Relaxed surfaces of AsFrRb2 (Fm-3m)

Miller indices refer to the conventional cell with roughly a = 8.6 Å. A slab's termination, or an adsorbate's site, needn't be the most stable one. Unless it was free, the lattice is the bulk crystal's, which may come from another functional.

A (100) slab (8 As, 8 Fr and 16 Rb atoms), relaxed in r2SCAN with the first 20 atoms held:
32
Lattice="8.6579 0 0 0 8.6579 0 0 0 34.0158" pbc="T T F"
Rb 2.164 2.164 12.679
Rb 6.493 2.164 12.679
Rb 2.164 6.493 12.679
Rb 6.493 6.493 12.679
Fr 0 0 14.843
As 4.329 0 14.843
As 0 4.329 14.843
Fr 4.329 4.329 14.843
Rb 2.164 2.164 17.008
Rb 6.493 2.164 17.008
Rb 2.164 6.493 17.008
Rb 6.493 6.493 17.008
As 0 0 19.172
Fr 4.329 0 19.172
Fr 0 4.329 19.172
As 4.329 4.329 19.172
Rb 2.164 2.164 21.337
Rb 6.493 2.164 21.337
Rb 2.164 6.493 21.337
Rb 6.493 6.493 21.337
Rb 2.164 2.164 8.914
Rb 2.164 6.493 8.914
Fr 5.697 0 9.229
Fr 7.289 4.329 9.229
As 0.103 0 10.666
As 4.226 4.329 10.666
As 4.432 0 23.35
As 8.555 4.329 23.35
Fr 1.368 0 24.787
Fr 2.96 4.329 24.787
Rb 6.493 2.164 25.101
Rb 6.493 6.493 25.101

A (100) slab (4 As, 4 Fr and 8 Rb atoms), relaxed in r2SCAN with the first 8 atoms held:
16
Lattice="6.1221 0 0 0 6.1221 0 0 0 31.8514" pbc="T T F"
Rb 3.061 0 12.679
Rb 0 3.061 12.679
As 0 0 14.843
Fr 3.061 3.061 14.843
Rb 3.061 0 17.008
Rb 0 3.061 17.008
Fr 0 0 19.172
As 3.061 3.061 19.172
Rb 3.061 0 8.105
Rb 0 3.061 8.105
As 3.061 3.061 10.381
Fr 0 0 10.67
Rb 3.061 0 21.504
Rb 0 3.061 21.504
As 0 0 23.131
Fr 3.061 3.061 24.402

A (311) slab (12 As, 12 Fr and 24 Rb atoms), relaxed in r2SCAN with the first 22 atoms held:
48
Lattice="10.6037 0 0 3.5346 11.7229 0 0 0 32.3628" pbc="T T F"
Rb 7.069 1.066 12.918
Rb 8.836 6.927 12.918
Fr 3.535 2.131 13.571
Fr 5.302 7.993 13.571
Rb 10.604 3.197 14.224
Rb 12.371 9.059 14.224
As 7.069 4.263 14.876
As 8.836 10.124 14.876
Rb 3.535 5.329 15.529
Rb 5.302 11.19 15.529
Fr 8.836 0.533 16.181
Fr 10.604 6.394 16.181
Rb 5.302 1.599 16.834
Rb 7.069 7.46 16.834
As 1.767 2.664 17.487
As 3.535 8.526 17.487
Rb 8.836 3.73 18.139
Rb 10.604 9.591 18.139
Fr 5.302 4.796 18.792
Fr 7.069 10.657 18.792
Rb 0 0 19.444
Rb 1.767 5.861 19.444
Fr 5.679 4.612 7.731
Rb 7.699 10.498 7.859
Fr 10.122 5.723 9.205
Rb 8.799 1.193 9.547
As 5.348 1.483 9.839
As 7.157 7.594 9.847
Rb 2.086 2.723 10.244
Rb 3.722 8.35 10.15
Fr 10.433 9.627 10.935
Rb 6.824 10.732 11.53
Rb 5.744 4.697 11.605
As 1.886 5.907 12.268
As 14.1 11.66 12.332
As 8.875 6.99 20.031
As 6.951 1.021 20.095
Rb 3.093 2.231 20.758
Rb 5.547 7.918 20.833
Fr 12.542 9.023 21.428
Rb 6.75 4.204 22.119
Rb 8.649 10.3 22.212
As 3.489 5.444 22.524
As 5.214 11.056 22.516
Rb 10.641 5.734 22.815
Fr 9.318 1.205 23.158
Rb 4.672 8.152 24.504
Fr 3.158 2.315 24.631

A (331) slab (7 As, 7 Fr and 14 Rb atoms), relaxed in r2SCAN with the first 10 atoms held:
28
Lattice="6.1221 0 0 3.061 13.3427 0 0 0 30.1073" pbc="T T F"
Rb 3.061 11.938 12.819
As 6.122 9.831 13.316
Rb 3.061 7.725 13.812
Fr 6.122 5.618 14.309
Rb 3.061 3.511 14.805
As 6.122 1.404 15.302
Rb 6.122 12.64 15.798
Fr 3.061 10.534 16.295
Rb 6.122 8.427 16.792
As 3.061 6.32 17.288
Rb 6.124 12.283 7.878
Fr 6.122 4.567 8.492
Rb 3.061 2.351 8.99
As 6.122 0.292 9.38
Fr 3.064 9.703 9.93
Rb 6.124 7.304 11.02
As 3.063 5.145 11.101
Rb 6.122 2.753 11.947
Fr 3.061 0.177 11.992
Rb 6.122 4.052 17.62
Fr 3.06 2.492 18.865
Rb 3.06 13.292 18.893
As 6.118 11.092 18.974
Rb 3.055 9.314 19.858
Fr 6.109 6.417 20.371
As 6.117 2.69 21.118
Rb 6.123 13.004 21.747
Rb 3.054 3.535 22.743

A (331) slab (7 As, 7 Fr and 14 Rb atoms), relaxed in r2SCAN with the first 10 atoms held:
28
Lattice="6.1221 0 0 3.061 13.3427 0 0 0 30.1073" pbc="T T F"
Rb 3.061 11.938 12.819
As 6.122 9.831 13.316
Rb 3.061 7.725 13.812
Fr 6.122 5.618 14.309
Rb 3.061 3.511 14.805
As 6.122 1.404 15.302
Rb 6.122 12.64 15.798
Fr 3.061 10.534 16.295
Rb 6.122 8.427 16.792
As 3.061 6.32 17.288
Rb 6.124 12.305 7.819
Fr 6.121 4.591 8.508
Rb 3.061 2.365 8.984
As 6.123 0.299 9.375
Fr 3.063 9.767 9.846
Rb 6.123 7.329 11.02
As 3.061 5.107 11.16
Rb 6.122 2.751 11.949
Fr 3.062 0.171 11.969
Rb 6.121 4.054 17.618
Fr 3.058 2.488 18.85
Rb 3.061 13.293 18.892
As 6.121 11.09 18.982
Rb 3.059 9.313 19.861
Fr 6.114 6.414 20.373
As 6.116 2.689 21.113
Rb 6.128 13.013 21.748
Rb 3.053 3.544 22.73

A (111) slab (3 As, 3 Fr and 6 Rb atoms), relaxed in r2SCAN with the first 4 atoms held:
12
Lattice="6.1221 0 0 -3.061 5.3019 0 0 0 30.4463" pbc="T T F"
Fr 3.061 1.767 13.349
Rb 0 0 14.598
As 0 3.535 15.848
Rb 3.061 1.767 17.098
Fr 0 3.535 7.809
Rb 3.061 1.767 9.609
As 0 0 10.498
Rb 0 3.535 11.839
Fr 0 0 18.529
Rb 0 3.535 20.242
As 3.061 1.767 20.688
Rb 0 0 22.415
